Relaxed crystal structures

YCr (P6/mmm), relaxed in r2SCAN:
{"group": "P6/mmm", "cell": {"a": 4.073, "c": 7.812}, "sites": [["Y", "2e", 0, 0, 0.2671], ["Cr", "2c", "1/3", "2/3", 0]]}

YCr (Pm-3m), relaxed in r2SCAN:
{"group": "Pm-3m", "cell": {"a": 3.65}, "sites": [["Y", "1a", 0, 0, 0], ["Cr", "1b", 0.5, 0.5, 0.5]]}

YCr (Pm-3m), no spin, relaxed in r2SCAN:
{"group": "Pm-3m", "cell": {"a": 3.418}, "sites": [["Y", "1a", 0, 0, 0], ["Cr", "1b", 0.5, 0.5, 0.5]]}

YCr (P4/nmm), relaxed in r2SCAN:
{"group": "P4/nmm", "origin": 2, "cell": {"a": 3.549, "c": 7.723}, "sites": [["Cr", "2c", 0.25, 0.25, 0.0679], ["Y", "2c", 0.25, 0.25, 0.6654]]}

YCr (Pbcm), relaxed in r2SCAN:
{"group": "Pbcm", "cell": {"a": 42.109, "b": 6.062, "c": 5.919}, "sites": [["Cr", "4d", -0.0001, 0.0002, 0.25], ["Cr", "4c", 0.0352, 0.25, 0], ["Cr", "4c", 0.9649, 0.25, 0], ["Cr", "4d", 0.0705, -0.0002, 0.25], ["Cr", "4d", 0.0711, 0.4985, 0.25], ["Cr", "4c", 0.106, 0.25, 0], ["Cr", "4c", 0.8949, 0.25, 0], ["Cr", "4d", 0.141, 0.9828, 0.25], ["Y", "4d", 0.1614, 0.4733, 0.25], ["Y", "4d", 0.2161, 0.9362, 0.25], ["Y", "4d", 0.2588, 0.4277, 0.25], ["Y", "4d", 0.3026, 0.9261, 0.25], ["Y", "4d", 0.3465, 0.4241, 0.25], ["Y", "4d", 0.3904, 0.9234, 0.25], ["Y", "4d", 0.4343, 0.4233, 0.25], ["Y", "4d", 0.478, 0.9232, 0.25]]}

YCr (Pbcm), relaxed in r2SCAN:
{"group": "Pbcm", "cell": {"a": 46.813, "b": 6.094, "c": 5.937}, "sites": [["Cr", "4c", -0.0001, 0.25, 0], ["Cr", "4d", 0.0317, -0.0002, 0.25], ["Cr", "4d", 0.0318, 0.5004, 0.25], ["Cr", "4c", 0.0629, 0.25, 0], ["Cr", "4c", 0.9364, 0.25, 0], ["Cr", "4d", 0.0954, -0.0013, 0.25], ["Cr", "4d", 0.0959, 0.5026, 0.25], ["Cr", "4c", 0.1242, 0.25, 0], ["Cr", "4c", 0.8717, 0.25, 0], ["Y", "4d", 0.1708, 0.4434, 0.25], ["Y", "4d", 0.2042, 0.9223, 0.25], ["Y", "4d", 0.2451, 0.4222, 0.25], ["Y", "4d", 0.284, 0.9208, 0.25], ["Y", "4d", 0.323, 0.422, 0.25], ["Y", "4d", 0.3625, 0.9227, 0.25], ["Y", "4d", 0.4018, 0.4227, 0.25], ["Y", "4d", 0.441, 0.922, 0.25], ["Y", "4d", 0.4804, 0.4222, 0.25]]}

YCr (Pbcm), relaxed in r2SCAN:
{"group": "Pbcm", "cell": {"a": 52.476, "b": 6.063, "c": 5.916}, "sites": [["Cr", "4c", 0, 0.25, 0], ["Cr", "4d", 0.0283, 0.0002, 0.25], ["Cr", "4d", 0.0283, 0.5, 0.25], ["Cr", "4c", 0.0565, 0.25, 0], ["Cr", "4c", 0.9436, 0.25, 0], ["Cr", "4d", 0.0848, -0.0002, 0.25], ["Cr", "4d", 0.0853, 0.4986, 0.25], ["Cr", "4c", 0.1133, 0.25, 0], ["Cr", "4c", 0.8874, 0.25, 0], ["Cr", "4d", 0.1414, 0.9828, 0.25], ["Y", "4d", 0.1577, 0.4739, 0.25], ["Y", "4d", 0.2018, 0.9364, 0.25], ["Y", "4d", 0.2361, 0.4278, 0.25], ["Y", "4d", 0.2713, 0.9261, 0.25], ["Y", "4d", 0.3065, 0.4241, 0.25], ["Y", "4d", 0.3417, 0.9235, 0.25], ["Y", "4d", 0.3769, 0.4233, 0.25], ["Y", "4d", 0.412, 0.9232, 0.25], ["Y", "4d", 0.4472, 0.4232, 0.25], ["Y", "4d", 0.4824, 0.9231, 0.25]]}

YCr (P4/nmm), relaxed in r2SCAN:
{"group": "P4/nmm", "origin": 2, "cell": {"a": 4.111, "c": 68.504}, "sites": [["Y", "2c", 0.25, 0.25, 0.0153], ["Y", "2c", 0.25, 0.25, 0.076], ["Y", "2c", 0.25, 0.25, 0.1367], ["Y", "2c", 0.25, 0.25, 0.1989], ["Y", "2c", 0.25, 0.25, 0.2595], ["Y", "2c", 0.25, 0.25, 0.3208], ["Y", "2c", 0.25, 0.25, 0.6448], ["Y", "2c", 0.25, 0.25, 0.7094], ["Y", "2c", 0.25, 0.25, 0.7715], ["Y", "2c", 0.25, 0.25, 0.8322], ["Y", "2c", 0.25, 0.25, 0.893], ["Y", "2c", 0.25, 0.25, 0.9548], ["Cr", "2c", 0.25, 0.25, 0.3692], ["Cr", "2c", 0.25, 0.25, 0.4129], ["Cr", "2c", 0.25, 0.25, 0.4565], ["Cr", "2c", 0.25, 0.25, 0.5], ["Cr", "2c", 0.25, 0.25, 0.5435], ["Cr", "2c", 0.25, 0.25, 0.5872], ["Cr", "4f", 0.75, 0.25, 0.3913], ["Cr", "4f", 0.75, 0.25, 0.4348], ["Cr", "4f", 0.75, 0.25, 0.4783]]}
